Relaxed structures from a DFT study of Nb in place of Ti at the 180° domain wall on (100) in tetragonal BaTiO3

They can include metastable forms and reference structures, such as a clean host or a free molecule. Learned potentials proposed many of the starting structures, and made any amorphous part.

The defect with the wall at one place (Ba36NbO108Ti35, charge +1), relaxed in r2SCAN+rVV10:
180
Lattice="8.3186 0 0 0 7.8106 0 -0.0004 0 35.1627" pbc="T T T"
Ba 4.144 0.021 0.003
Ba 8.302 0.021 0.003
O 2.064 1.971 0.002
O 6.223 1.972 0.002
Ba 4.144 3.925 0.003
Ba 8.302 3.925 0.003
O 2.064 5.877 0.002
O 6.223 5.877 0.002
O 2.113 0.018 1.954
O 6.272 0.019 1.954
O 0.102 1.972 1.959
Ti 1.932 1.973 1.953
O 4.261 1.972 1.959
Ti 6.09 1.973 1.952
O 2.113 3.924 1.954
O 6.272 3.924 1.954
O 0.103 5.877 1.959
Ti 1.931 5.878 1.951
O 4.261 5.877 1.959
Ti 6.09 5.878 1.953
Ba 4.086 0.02 3.903
Ba 8.244 0.02 3.902
O 2.111 1.972 3.912
O 6.27 1.972 3.911
Ba 4.086 3.924 3.903
Ba 8.244 3.924 3.902
O 2.111 5.877 3.912
O 6.27 5.877 3.911
Ti 1.927 1.972 5.848
Ti 6.086 1.972 5.846
Ti 1.926 5.877 5.84
Ti 6.085 5.877 5.847
O 2.107 0.019 5.864
O 6.266 0.02 5.863
O 0.103 1.972 5.859
O 4.262 1.972 5.859
O 2.107 3.926 5.864
O 6.266 3.925 5.863
O 0.104 5.877 5.858
O 4.262 5.877 5.859
Ba 4.087 0.021 7.801
Ba 8.244 0.02 7.801
O 2.113 1.973 7.818
O 6.272 1.972 7.816
Ba 4.087 3.924 7.801
Ba 8.244 3.923 7.801
O 2.114 5.878 7.818
O 6.272 5.877 7.817
Ti 1.93 1.972 9.746
Ti 6.089 1.973 9.741
Ti 1.93 5.877 9.727
Ti 6.088 5.879 9.744
O 2.11 0.019 9.771
O 6.269 0.018 9.769
O 0.105 1.972 9.761
O 4.265 1.972 9.762
O 2.11 3.927 9.771
O 6.269 3.924 9.769
O 0.107 5.877 9.76
O 4.263 5.877 9.762
Ba 4.092 0.023 11.699
Ba 8.249 0.021 11.698
O 2.114 1.973 11.727
O 6.278 1.971 11.721
Ba 4.092 3.922 11.699
Ba 8.249 3.923 11.698
O 2.116 5.878 11.724
O 6.277 5.876 11.724
Ti 6.099 1.974 13.639
Ti 1.936 5.876 13.61
Ti 6.092 5.879 13.645
O 2.114 0.018 13.683
O 6.274 0.018 13.674
O 0.105 1.972 13.668
Ti 1.934 1.971 13.654
O 4.271 1.972 13.661
O 2.114 3.928 13.683
O 6.274 3.923 13.674
O 0.112 5.877 13.673
O 4.267 5.877 13.665
Ba 4.125 0.042 15.589
Ba 8.228 0.034 15.595
O 2.118 1.973 15.637
O 6.276 1.971 15.628
Ba 4.125 3.904 15.589
Ba 8.228 3.911 15.595
O 2.139 5.878 15.626
O 6.267 5.876 15.638
O 2.133 0.028 17.58
O 6.266 0.01 17.58
O 0.117 1.972 17.58
Ti 1.934 1.973 17.58
O 4.267 1.972 17.579
Ti 6.088 1.974 17.58
O 2.133 3.917 17.58
O 6.266 3.932 17.58
O 0.096 5.877 17.579
Nb 1.993 5.878 17.58
O 4.214 5.877 17.58
Ti 6.086 5.879 17.58
O 2.115 1.972 19.522
O 6.272 1.971 19.532
O 2.135 5.877 19.533
O 6.263 5.877 19.522
Ba 4.123 0.042 19.572
Ba 8.226 0.034 19.566
Ba 4.123 3.904 19.572
Ba 8.226 3.911 19.566
O 2.113 0.017 21.481
O 6.273 0.019 21.489
O 0.098 1.972 21.49
Ti 1.934 1.973 21.507
O 4.263 1.972 21.497
Ti 6.098 1.973 21.522
O 2.113 3.926 21.48
O 6.273 3.925 21.489
O 0.106 5.877 21.484
O 4.26 5.877 21.493
Ti 6.09 5.878 21.515
Ti 1.935 5.878 21.552
O 2.061 1.972 23.436
O 6.224 1.971 23.442
O 2.06 5.877 23.439
O 6.223 5.877 23.439
Ba 4.14 0.022 23.466
Ba 8.295 0.023 23.464
Ba 4.14 3.923 23.466
Ba 8.295 3.922 23.464
O 2.01 0.017 25.391
O 6.17 0.018 25.394
Ti 2.191 1.974 25.421
O 4.022 1.972 25.407
Ti 6.352 1.974 25.427
O 8.182 1.972 25.408
O 2.01 3.925 25.391
O 6.17 3.924 25.394
Ti 2.192 5.879 25.441
O 4.021 5.877 25.409
Ti 6.353 5.879 25.424
O 8.183 5.877 25.408
O 2.015 1.971 27.349
O 2.015 5.877 27.35
Ba 0.039 0.022 27.366
Ba 4.2 0.022 27.366
O 6.174 1.971 27.351
Ba 0.039 3.925 27.366
Ba 4.2 3.924 27.366
O 6.175 5.876 27.35
O 2.02 0.018 29.303
O 6.179 0.018 29.304
Ti 2.2 1.974 29.32
O 4.024 1.972 29.309
Ti 6.36 1.975 29.323
O 8.184 1.972 29.309
O 2.02 3.924 29.303
O 6.179 3.923 29.304
Ti 2.201 5.88 29.328
O 4.024 5.877 29.309
Ti 6.361 5.88 29.321
O 8.184 5.877 29.309
Ba 0.041 0.021 31.265
Ba 4.202 0.021 31.265
O 2.016 1.971 31.256
O 6.176 1.971 31.256
Ba 0.041 3.925 31.265
Ba 4.202 3.925 31.265
O 2.017 5.876 31.256
O 6.176 5.876 31.256
O 2.015 0.018 33.213
O 6.174 0.019 33.213
Ti 2.196 1.974 33.215
O 4.025 1.972 33.209
Ti 6.356 1.973 33.216
O 8.185 1.972 33.209
O 2.015 3.924 33.213
O 6.174 3.924 33.213
Ti 2.196 5.879 33.218
O 4.025 5.877 33.209
Ti 6.356 5.879 33.215
O 8.185 5.878 33.209
